Relaxed point defects in Ni5Al6 (Immm)

Each is one defect in a periodic cell, named by the atoms that it adds and removes. Nearby atoms may have rearranged, and its site needn't be the most stable one. Unless it was free, the lattice is the bulk crystal's, which may come from another functional.

One Ni vacancy (Al48Ni39), relaxed in r2SCAN:
87
Lattice="-8.001 5.7687 0 16.0019 0 0 0 0 -11.9249" pbc="T T T"
Ni 8 0 -11.923
Ni 12.002 0 -11.923
Al -2.003 1.527 -11.92
Al 2 1.482 -11.884
Al 6.003 1.527 -11.92
Al -1.998 4.241 -11.92
Al 5.998 4.241 -11.92
Al 10.001 4.287 -11.884
Al 0.048 1.442 -10.002
Al 3.953 1.442 -10.002
Al 7.991 1.487 -9.997
Al 12.012 1.487 -9.997
Al -4.048 4.327 -10.002
Al -0.01 4.281 -9.997
Al 4.011 4.281 -9.997
Al 8.049 4.327 -10.002
Ni 5.989 0 -9.935
Ni 10.001 0 -9.939
Ni 14.014 0 -9.935
Ni 10.001 2.846 -9.856
Ni 2 2.923 -9.856
Ni -2 2.884 -9.848
Ni 6.001 2.884 -9.848
Ni 4.04 0 -8.003
Ni 8.007 0 -8.04
Ni 11.996 0 -8.04
Ni 15.962 0 -8.003
Ni -4.012 2.917 -7.962
Ni 0.011 2.852 -7.962
Ni 3.989 2.852 -7.962
Ni 8.012 2.917 -7.962
Al 2 1.353 -7.942
Al 6.015 1.407 -7.887
Al 10.001 1.402 -7.883
Al 13.987 1.407 -7.887
Al -6.001 4.416 -7.942
Al -1.986 4.362 -7.887
Al 2 4.367 -7.883
Al 5.986 4.362 -7.887
Al 0.002 1.361 -5.959
Al 3.998 1.361 -5.959
Al 8.005 1.37 -5.966
Al 11.997 1.37 -5.966
Ni -2 2.884 -5.961
Ni 2 2.878 -5.978
Ni 6.001 2.884 -5.961
Ni 10.001 2.891 -5.978
Al -4.003 4.407 -5.959
Al 0.004 4.399 -5.966
Al 3.996 4.399 -5.966
Al 8.003 4.407 -5.959
Al 2 1.401 -4.035
Al 6.002 1.402 -4.035
Al 10.001 1.403 -4.041
Al 14 1.402 -4.035
Ni -3.999 2.889 -3.975
Ni -0.001 2.88 -3.975
Ni 4.002 2.88 -3.975
Ni 8 2.889 -3.975
Al -6.001 4.368 -4.035
Al -1.999 4.367 -4.035
Al 2 4.365 -4.041
Al 6 4.367 -4.035
Ni 0.002 0 -3.878
Ni 3.998 0 -3.878
Ni 7.993 0 -3.886
Ni 12.009 0 -3.886
Ni -2 2.884 -2.07
Ni 2 2.883 -2.073
Ni 6.001 2.884 -2.07
Ni 10.001 2.886 -2.073
Ni 2 0 -1.971
Ni 5.997 0 -1.982
Ni 10.001 0 -1.989
Ni 14.006 0 -1.982
Al 0.005 1.493 -1.925
Al 3.996 1.493 -1.925
Al 8.002 1.483 -1.929
Al 12 1.483 -1.929
Al -4.005 4.276 -1.925
Al 0.001 4.285 -1.929
Al 3.999 4.285 -1.929
Al 8.006 4.276 -1.925
Ni 4.045 0 -0.036
Ni 15.958 0 -0.036
Al 10.001 1.525 -0.008
Al 2 4.243 -0.008

One Al vacancy (Al47Ni40), relaxed in r2SCAN:
87
Lattice="-8.001 5.7687 0 16.0019 0 0 0 0 -11.9249" pbc="T T T"
Al 6.008 1.523 -11.923
Al 9.995 1.523 -11.923
Ni -3.985 5.759 -11.92
Ni 0.001 5.755 -11.924
Ni 3.987 5.759 -11.92
Al 0.001 1.464 -9.986
Al 3.997 1.481 -9.989
Al 8.002 1.482 -9.991
Al 12.006 1.481 -9.989
Al -3.993 4.278 -9.984
Al 0.001 4.276 -9.99
Al 3.994 4.278 -9.984
Al 8.002 4.281 -10.011
Ni 2.009 0.002 -9.933
Ni 13.994 0.002 -9.933
Ni 5.999 2.883 -9.855
Ni 10.004 2.883 -9.855
Ni -2.008 5.767 -9.945
Ni 2.009 5.767 -9.945
Ni -1.994 2.855 -9.83
Ni 1.995 2.855 -9.83
Ni 8.002 5.712 -8.07
Ni 3.985 0.016 -8.021
Ni 8.002 0.004 -8.04
Ni 12.018 0.016 -8.021
Al 6.002 1.408 -7.886
Al 10.001 1.408 -7.886
Ni 0.001 2.917 -7.939
Ni 3.979 2.864 -7.933
Ni 8.002 2.895 -7.93
Ni 12.024 2.864 -7.933
Al -5.995 4.351 -7.893
Al -2.007 4.374 -7.89
Al 2.008 4.374 -7.89
Al 5.996 4.351 -7.893
Al 1.917 1.367 -7.792
Al 14.086 1.367 -7.792
Al 4.012 1.372 -5.955
Al 8.002 1.355 -5.966
Al 11.991 1.372 -5.955
Al -4.004 4.403 -5.953
Al 0.001 4.393 -5.966
Al 4.005 4.403 -5.953
Ni 0.001 1.319 -5.935
Ni -1.998 2.913 -5.949
Ni 1.999 2.913 -5.949
Ni 6.034 2.906 -5.95
Ni 9.969 2.906 -5.95
Al 8.002 4.584 -5.913
Al -1.818 1.31 -4.144
Al 1.819 1.31 -4.144
Al 5.987 1.399 -4.025
Al 10.016 1.399 -4.025
Ni 3.961 2.848 -3.984
Ni 12.042 2.848 -3.984
Ni 8.002 2.854 -3.996
Ni 0.001 2.963 -3.985
Al -6 4.339 -4.011
Al 6.001 4.339 -4.011
Al -2.021 4.384 -4.021
Al 2.022 4.384 -4.021
Ni 3.948 0.023 -3.891
Ni 8.002 0.002 -3.884
Ni 12.055 0.023 -3.891
Ni -1.987 2.822 -2.109
Ni 1.988 2.822 -2.109
Ni 6.011 2.905 -2.07
Ni 9.992 2.905 -2.07
Ni 2.032 0.002 -1.979
Ni 5.999 0.003 -1.975
Ni 10.004 0.003 -1.975
Ni 13.971 0.002 -1.979
Al 0.001 1.44 -1.994
Al 8.002 4.334 -2.009
Al 4.009 1.485 -1.925
Al 8.002 1.487 -1.923
Al 11.994 1.485 -1.925
Al -3.98 4.273 -1.938
Al 0.001 4.271 -1.925
Al 3.981 4.273 -1.938
Al -1.997 1.51 -0.002
Al 1.998 1.51 -0.002
Al -1.993 4.223 -0.003
Al 1.995 4.223 -0.003
Al 5.997 4.25 -0.003
Al 10.006 4.25 -0.003
Ni 8.002 5.762 -0.044
